Relaxed structures from a DFT study of interstitial Ni at the As core of the 30° Shockley partial in GaAs (F-43m)

They can include metastable forms and reference structures, such as a clean host or a free molecule. Learned potentials proposed many of the starting structures, and made any amorphous part.

The defect in the dipole's cell (As288Ga288Ni), relaxed in r2SCAN:
577
Lattice="21.4436 -19.6645 0.9696 20.3312 19.6645 -0.8532 0 0 16.0337" pbc="T T T"
As 12.502 9.428 -0.359
Ga 28.722 10.222 -0.291
As 17.183 6.125 -0.185
As 24.147 6.119 -0.153
Ga 19.507 6.933 -0.152
Ga 26.455 6.933 -0.207
As 19.486 9.389 -0.163
As 26.425 9.385 -0.21
Ga 14.837 10.228 -0.232
Ga 21.804 10.201 -0.157
As 14.861 12.686 -0.204
Ga 24.122 13.471 -0.151
Ga 17.238 3.668 -0.121
Ga 24.212 3.667 -0.1
As 21.81 12.658 -0.12
Ga 17.194 13.493 -0.13
As 24.156 15.927 -0.07
As 17.258 15.947 -0.043
Ga 19.59 16.779 -0.014
As 12.652 -0.469 0.11
Ga 26.857 -2.858 0.235
Ga 12.925 -2.917 0.262
As 29.295 -6.931 0.402
Ga 10.687 -6.216 0.43
As 10.659 -3.78 0.425
As 31.644 -3.581 0.395
Ga 31.624 -6.061 0.495
As 8.383 -7.009 0.592
Ga 6.128 -2.917 0.72
Ga 34.003 -2.805 0.862
As 6.185 -0.448 0.921
Ga 3.947 0.452 0.964
As 41.228 -0.423 1.113
Ga 38.938 0.413 1.168
As 4.246 2.893 1.22
As 34.168 -0.365 1.281
Ga 6.607 3.702 1.319
As 6.648 6.158 1.388
Ga 34.491 3.745 1.505
As 34.528 6.186 1.532
Ga 8.992 6.947 1.564
Ga 11.332 10.267 1.62
As 11.422 2.832 1.708
As 32.192 2.99 1.674
As 13.69 6.146 1.726
Ga 29.908 6.993 1.668
As 29.889 9.432 1.688
Ga 13.729 3.692 1.812
Ga 27.676 3.676 1.848
As 27.62 6.132 1.788
Ga 16.018 6.953 1.807
As 16.004 9.408 1.785
As 22.959 9.384 1.843
Ga 18.329 10.216 1.839
Ga 25.27 10.197 1.804
As 25.263 12.648 1.838
As 9.488 -0.551 1.9
As 18.413 2.854 1.905
As 25.377 2.853 1.908
Ga 20.732 3.664 1.916
As 20.672 6.117 1.86
Ga 22.987 6.93 1.852
As 18.345 12.672 1.876
Ga 20.666 13.489 1.895
As 23.207 -0.422 2.04
As 30.041 -0.407 1.953
Ga 18.503 0.402 2.029
Ga 25.51 0.401 2.005
As 20.72 15.945 1.98
Ga 23.039 16.777 1.961
As 16.174 -0.415 2.051
As 18.737 -16.788 2.211
Ga 21.049 -15.956 2.184
As 21.034 -3.686 2.182
Ga 16.369 -2.867 2.194
Ga 23.348 -2.873 2.187
Ga 11.649 0.418 2.184
As 21.112 -13.501 2.255
Ga 16.499 -12.67 2.31
Ga 23.431 -12.682 2.27
As 16.502 -10.22 2.329
As 23.452 -10.226 2.292
Ga 18.81 -9.406 2.288
Ga 25.778 -9.414 2.336
As 18.785 -6.953 2.265
As 25.768 -6.957 2.306
Ga 14.137 -6.151 2.334
Ga 21.096 -6.139 2.253
As 14.077 -3.698 2.281
As 28.05 -3.676 2.283
Ga 30.372 -2.819 2.32
Ga 11.864 -9.416 2.443
As 11.833 -6.964 2.45
Ga 28.093 -6.131 2.378
Ga 9.526 -2.921 2.443
Ga 32.172 0.651 2.377
As 30.453 -10.244 2.488
As 32.796 -6.924 2.537
Ga 7.234 -6.203 2.618
As 7.25 -3.762 2.686
Ga 35.139 -6.143 2.759
As 35.195 -3.687 2.845
Ga 37.552 -2.888 2.941
Ga 7.468 0.409 2.884
As 2.863 -0.42 2.978
Ga 0.573 0.42 3.04
As 37.795 -0.435 3.154
Ga 35.512 0.367 3.247
As 7.781 2.837 3.318
As 35.622 2.854 3.458
Ga 33.376 6.995 3.55
Ga 10.155 3.605 3.628
As 10.161 6.089 3.605
Ga 31.084 3.844 3.687
As 31.051 6.258 3.675
Ga 12.49 6.943 3.704
As 12.495 9.417 3.652
Ga 28.736 10.216 3.715
As 14.923 2.857 3.845
As 28.839 2.86 3.84
As 17.189 6.129 3.826
Ga 26.462 6.942 3.798
As 19.49 9.393 3.845
As 26.431 9.393 3.796
Ga 14.829 10.226 3.778
As 14.85 12.688 3.807
As 21.907 2.85 3.928
Ga 17.245 3.675 3.894
Ga 24.212 3.666 3.905
As 24.155 6.119 3.853
Ga 19.511 6.939 3.858
Ga 21.808 10.207 3.851
As 21.817 12.664 3.887
Ga 17.184 13.491 3.883
Ga 24.13 13.482 3.86
As 24.175 15.942 3.94
As 19.724 -0.417 4.03
Ga 22.029 0.398 4.024
Ga 28.909 0.38 3.977
As 17.241 15.947 3.977
Ga 19.57 16.777 3.999
As 26.622 -0.422 4.052
Ga 15.052 0.41 4.084
As 22.195 -16.781 4.18
Ga 17.583 -15.964 4.232
Ga 24.523 -15.95 4.198
As 17.557 -3.686 4.193
As 24.527 -3.692 4.215
Ga 19.86 -2.868 4.17
As 12.753 -0.436 4.22
As 17.643 -13.506 4.297
As 24.591 -13.494 4.278
Ga 19.953 -12.683 4.266
Ga 26.921 -12.676 4.349
As 19.967 -10.227 4.289
Ga 15.345 -9.411 4.341
Ga 22.283 -9.41 4.291
As 15.317 -6.963 4.321
As 22.264 -6.956 4.267
Ga 17.619 -6.139 4.265
Ga 24.585 -6.145 4.294
Ga 12.926 -2.887 4.296
Ga 26.845 -2.865 4.25
As 13.042 -10.231 4.415
As 26.953 -10.216 4.359
As 29.299 -6.925 4.41
As 31.661 -3.577 4.4
Ga 29.287 -9.397 4.464
Ga 10.672 -6.147 4.473
Ga 31.631 -6.058 4.502
As 10.631 -3.678 4.489
As 8.386 -7.003 4.601
Ga 6.159 -2.909 4.732
Ga 34.044 -2.841 4.856
As 6.367 -0.444 4.896
Ga 32.256 0.647 4.863
Ga 4.068 0.421 4.977
As 41.169 -0.423 5.135
Ga 38.878 0.416 5.206
As 4.246 2.879 5.224
As 34.384 -0.428 5.278
Ga 6.591 3.695 5.3
As 6.645 6.153 5.389
Ga 34.513 3.75 5.48
As 34.536 6.19 5.531
As 32.229 2.972 5.636
Ga 8.985 6.945 5.568
Ga 11.329 10.267 5.627
As 11.381 2.787 5.716
As 13.676 6.119 5.734
Ga 29.903 6.996 5.706
As 29.891 9.431 5.708
Ga 13.716 3.654 5.813
Ga 27.666 3.679 5.826
As 27.615 6.133 5.796
Ga 16.008 6.94 5.813
As 15.998 9.398 5.791
Ga 18.326 10.208 5.846
Ga 25.27 10.192 5.813
As 25.259 12.642 5.85
As 30.238 -0.349 5.947
As 18.436 2.858 5.911
As 25.369 2.852 5.916
Ga 20.746 3.671 5.924
As 20.681 6.123 5.867
Ga 22.993 6.932 5.857
As 22.961 9.384 5.85
As 18.345 12.665 5.881
Ga 20.665 13.484 5.9
As 16.309 -0.422 6.047
Ga 18.593 0.408 6.032
Ga 25.469 0.399 6.038
As 20.718 15.941 5.981
Ga 23.033 16.777 5.962
As 23.175 -0.425 6.058
As 18.722 -16.785 6.223
Ga 21.038 -15.954 6.194
As 21.03 -3.687 6.19
Ga 16.407 -2.875 6.197
Ga 23.342 -2.874 6.196
As 21.105 -13.499 6.265
Ga 16.506 -12.669 6.315
Ga 23.425 -12.675 6.28
As 16.504 -10.219 6.337
As 23.451 -10.219 6.301
Ga 18.811 -9.405 6.297
As 18.783 -6.952 6.274
As 25.774 -6.944 6.316
Ga 14.161 -6.168 6.334
Ga 21.094 -6.14 6.262
As 14.121 -3.717 6.269
As 28.071 -3.654 6.287
Ga 30.399 -2.781 6.319
Ga 11.619 0.379 6.264
Ga 11.878 -9.455 6.429
Ga 25.777 -9.403 6.35
As 11.868 -7.017 6.417
Ga 28.102 -6.115 6.385
As 30.451 -10.246 6.495
As 32.792 -6.923 6.547
Ga 7.231 -6.222 6.63
Ga 9.528 -3.018 6.606
As 7.23 -3.783 6.714
Ga 35.133 -6.141 6.778
As 35.181 -3.683 6.881
As 2.858 -0.42 6.948
Ga 37.534 -2.874 6.962
Ga 0.578 0.423 7.012
Ga 7.356 0.431 6.983
As 37.723 -0.415 7.21
As 9.521 -0.628 7.253
Ga 35.421 0.446 7.338
As 7.759 2.854 7.315
As 35.604 2.905 7.48
Ga 10.147 3.609 7.633
As 10.155 6.09 7.609
Ga 33.376 6.976 7.557
Ga 31.084 3.721 7.674
As 31.07 6.171 7.674
Ga 12.488 6.942 7.707
As 12.495 9.415 7.657
Ga 28.727 10.212 7.724
As 14.947 2.855 7.844
As 28.809 2.881 7.838
As 17.195 6.135 7.831
Ga 26.457 6.931 7.81
As 26.428 9.382 7.806
Ga 14.831 10.221 7.784
As 14.858 12.681 7.813
Ga 28.989 0.438 7.911
As 21.911 2.85 7.941
Ga 17.259 3.684 7.893
Ga 24.215 3.668 7.916
As 24.15 6.119 7.863
Ga 19.516 6.942 7.864
As 19.49 9.395 7.853
Ga 21.807 10.205 7.86
As 21.809 12.66 7.897
Ga 17.191 13.49 7.887
Ga 24.12 13.471 7.869
As 24.145 15.926 7.947
As 26.685 -0.41 8.029
Ga 15.211 0.415 8.048
As 17.257 15.946 7.976
Ga 19.588 16.778 8.005
As 12.97 -0.462 8.135
As 19.73 -0.418 8.068
Ga 22.027 0.398 8.055
As 22.194 -16.782 8.183
Ga 17.584 -15.958 8.249
Ga 24.521 -15.951 8.199
As 17.564 -3.69 8.212
As 24.532 -3.684 8.222
Ga 19.865 -2.869 8.185
As 17.641 -13.501 8.31
As 24.589 -13.496 8.281
Ga 19.952 -12.682 8.279
As 19.968 -10.225 8.3
Ga 22.284 -9.409 8.303
As 15.318 -6.969 8.336
As 22.266 -6.953 8.276
Ga 17.62 -6.144 8.279
Ga 24.588 -6.139 8.304
Ga 12.988 -2.925 8.285
Ga 26.853 -2.857 8.251
Ga 26.921 -12.687 8.355
As 13.036 -10.244 8.426
As 26.951 -10.224 8.367
Ga 15.34 -9.421 8.352
As 29.293 -6.926 8.419
As 31.644 -3.579 8.412
Ga 29.283 -9.398 8.47
Ga 10.734 -6.32 8.464
Ga 31.623 -6.059 8.512
As 10.763 -3.911 8.466
As 8.398 -7.022 8.604
Ga 6.112 -2.913 8.738
Ga 34.003 -2.803 8.879
As 6.144 -0.44 8.896
Ga 3.914 0.442 9.007
As 41.243 -0.425 9.143
Ga 38.947 0.413 9.195
As 4.228 2.885 9.234
As 34.168 -0.362 9.297
Ga 6.591 3.683 9.315
As 6.641 6.143 9.402
Ga 34.491 3.745 9.523
As 34.527 6.187 9.551
Ga 8.982 6.945 9.573
Ga 11.329 10.265 9.633
As 11.427 2.814 9.694
As 32.191 2.992 9.691
As 13.69 6.137 9.735
Ga 29.907 6.985 9.685
As 29.893 9.422 9.705
As 9.59 -0.643 9.782
Ga 13.742 3.681 9.805
As 27.619 6.127 9.805
Ga 16.019 6.951 9.819
As 16.003 9.407 9.801
Ga 25.273 10.196 9.819
As 18.433 2.858 9.92
As 25.376 2.852 9.926
Ga 20.744 3.671 9.932
Ga 27.675 3.673 9.866
As 20.68 6.123 9.876
Ga 22.993 6.934 9.868
As 22.963 9.386 9.859
Ga 18.329 10.216 9.855
As 25.269 12.647 9.852
As 18.345 12.672 9.893
Ga 20.666 13.488 9.913
As 30.038 -0.407 9.969
Ga 25.508 0.4 10.026
As 20.719 15.945 10
Ga 23.038 16.772 9.98
As 16.295 -0.419 10.095
As 23.205 -0.421 10.066
Ga 11.768 0.396 10.055
Ga 18.584 0.41 10.069
As 18.736 -16.787 10.231
Ga 21.048 -15.958 10.203
As 21.036 -3.685 10.203
Ga 16.414 -2.874 10.215
Ga 23.349 -2.872 10.207
As 21.11 -13.502 10.276
Ga 16.499 -12.671 10.329
Ga 23.431 -12.686 10.292
As 16.501 -10.222 10.349
As 23.45 -10.228 10.312
Ga 18.809 -9.406 10.307
As 18.785 -6.953 10.286
As 25.765 -6.958 10.327
Ga 21.097 -6.138 10.273
As 14.128 -3.716 10.298
As 28.047 -3.676 10.3
Ga 30.37 -2.818 10.337
Ga 25.776 -9.416 10.361
Ga 14.163 -6.171 10.351
Ga 28.09 -6.131 10.396
Ga 9.584 -3.044 10.412
Ga 32.169 0.652 10.392
As 30.449 -10.246 10.501
Ga 11.886 -9.477 10.46
As 11.882 -7.046 10.467
As 32.794 -6.925 10.552
Ga 7.245 -6.217 10.625
As 7.27 -3.777 10.678
Ga 35.137 -6.145 10.775
Ga 7.5 0.379 10.786
As 35.194 -3.688 10.862
Ga 37.551 -2.888 10.959
As 2.89 -0.431 11.038
Ga 0.584 0.419 11.084
As 37.793 -0.435 11.172
Ga 35.509 0.368 11.265
As 7.811 2.803 11.296
As 35.62 2.856 11.479
Ga 10.171 3.615 11.611
As 10.164 6.094 11.604
Ga 33.379 6.987 11.578
Ga 31.083 3.843 11.706
As 31.05 6.257 11.695
Ga 12.494 6.947 11.709
As 12.497 9.419 11.664
Ga 28.735 10.209 11.73
As 17.192 6.132 11.839
Ga 26.461 6.939 11.816
As 26.43 9.388 11.812
Ga 14.83 10.228 11.793
As 14.851 12.689 11.824
As 14.929 2.863 11.851
As 21.907 2.85 11.949
As 28.839 2.859 11.858
Ga 17.253 3.678 11.901
Ga 24.212 3.665 11.925
As 24.154 6.119 11.871
Ga 19.514 6.94 11.872
As 19.492 9.395 11.861
Ga 21.81 10.208 11.867
As 21.82 12.664 11.903
Ga 17.184 13.491 11.901
Ga 24.135 13.48 11.874
Ga 28.908 0.379 11.996
As 17.241 15.947 11.995
As 24.185 15.939 11.95
Ga 19.571 16.775 12.019
As 12.792 -0.447 12.128
As 19.737 -0.418 12.085
As 26.621 -0.422 12.073
Ga 15.094 0.417 12.059
Ga 22.039 0.4 12.062
As 22.199 -16.783 12.202
Ga 24.53 -15.959 12.218
As 17.567 -3.689 12.228
As 24.526 -3.692 12.236
Ga 19.869 -2.869 12.198
Ga 17.582 -15.963 12.252
As 17.641 -13.505 12.317
As 24.594 -13.503 12.3
Ga 19.951 -12.683 12.286
As 19.965 -10.227 12.309
Ga 22.281 -9.411 12.31
As 22.263 -6.956 12.287
Ga 17.624 -6.142 12.292
Ga 24.583 -6.145 12.314
Ga 12.944 -2.912 12.286
Ga 26.844 -2.865 12.269
Ga 26.931 -12.7 12.374
As 26.956 -10.233 12.38
Ga 15.345 -9.414 12.364
As 15.322 -6.965 12.352
As 29.297 -6.929 12.426
As 31.659 -3.579 12.416
As 13.046 -10.242 12.453
Ga 29.286 -9.402 12.481
Ga 10.703 -6.226 12.457
Ga 31.629 -6.061 12.517
As 10.683 -3.783 12.453
As 8.392 -7.013 12.612
Ga 6.177 -2.92 12.718
Ga 34.041 -2.842 12.872
As 6.508 -0.478 12.89
Ga 32.254 0.647 12.877
Ga 4.124 0.419 13.049
As 41.163 -0.425 13.159
Ga 38.872 0.417 13.225
As 4.273 2.871 13.245
As 34.38 -0.43 13.294
Ga 6.635 3.628 13.315
As 6.667 6.106 13.41
As 9.273 -0.657 13.484
Ga 34.511 3.75 13.502
As 34.535 6.19 13.56
Ga 8.997 6.935 13.582
Ga 11.33 10.265 13.642
As 11.4 2.875 13.705
As 32.228 2.971 13.654
As 13.687 6.147 13.745
Ga 29.902 6.999 13.726
As 29.888 9.435 13.728
Ga 13.737 3.693 13.815
Ga 27.667 3.679 13.845
As 27.615 6.134 13.815
Ga 16.018 6.951 13.827
As 16.004 9.407 13.807
Ga 25.27 10.191 13.828
As 18.421 2.857 13.929
As 25.37 2.852 13.935
Ga 20.739 3.667 13.942
As 20.675 6.119 13.884
Ga 22.99 6.93 13.874
As 22.959 9.382 13.867
Ga 18.331 10.213 13.862
As 25.262 12.64 13.863
As 18.349 12.668 13.898
Ga 20.669 13.485 13.916
As 30.239 -0.351 13.964
Ga 11.575 0.468 14.034
As 20.726 15.941 13.998
Ga 23.045 16.771 13.978
As 16.237 -0.421 14.08
As 23.18 -0.425 14.09
Ga 18.551 0.409 14.066
Ga 25.473 0.4 14.063
As 18.724 -16.785 14.242
Ga 21.041 -15.955 14.214
As 21.031 -3.688 14.217
Ga 16.391 -2.876 14.218
Ga 23.343 -2.875 14.219
As 21.106 -13.5 14.283
Ga 16.504 -12.667 14.336
Ga 23.426 -12.678 14.297
As 23.453 -10.221 14.318
Ga 18.809 -9.405 14.318
As 18.783 -6.952 14.3
As 25.775 -6.949 14.332
Ga 21.094 -6.14 14.284
As 14.101 -3.705 14.295
As 28.072 -3.657 14.305
Ga 30.399 -2.782 14.336
As 16.502 -10.218 14.361
Ga 25.78 -9.408 14.366
Ga 14.149 -6.16 14.355
Ga 28.103 -6.118 14.402
As 30.453 -10.253 14.51
Ga 11.874 -9.445 14.462
As 11.857 -7.004 14.455
Ga 9.51 -2.932 14.47
As 32.791 -6.925 14.563
Ga 7.234 -6.22 14.642
As 7.238 -3.781 14.714
Ga 35.133 -6.142 14.794
As 35.179 -3.684 14.896
Ga 37.531 -2.875 14.978
As 2.866 -0.426 14.968
Ga 0.579 0.427 15.026
As 37.713 -0.416 15.224
Ga 7.812 0.418 15.375
Ga 35.415 0.444 15.353
As 7.826 2.874 15.38
As 35.604 2.901 15.498
Ni 10.022 -0.524 15.608
As 10.178 6.113 15.63
Ga 33.371 6.99 15.583
Ga 10.187 3.641 15.672
Ga 31.085 3.723 15.692
As 31.07 6.175 15.693
Ga 12.503 6.96 15.727
Ga 28.995 0.439 15.929
As 14.902 2.862 15.863
As 28.811 2.882 15.856
As 26.693 -0.411 16.048
Ga 15.021 0.414 16.033
As 21.904 2.849 15.959
As 19.701 -0.419 16.089
Ga 22.009 0.398 16.074
As 22.206 -16.78 16.199
Ga 24.537 -15.952 16.22
As 17.545 -3.684 16.235
As 24.537 -3.685 16.24
Ga 19.851 -2.871 16.205
Ga 17.583 -15.958 16.267
As 17.641 -13.501 16.327
As 24.596 -13.497 16.295
Ga 19.952 -12.682 16.295
As 19.969 -10.226 16.317
Ga 22.285 -9.409 16.318
As 22.27 -6.954 16.293
Ga 17.61 -6.139 16.299
Ga 24.59 -6.14 16.319
Ga 26.933 -12.699 16.364
As 26.957 -10.233 16.379
Ga 15.334 -9.411 16.372
As 15.305 -6.958 16.36
As 13.028 -10.226 16.46
Ga 29.287 -9.404 16.487
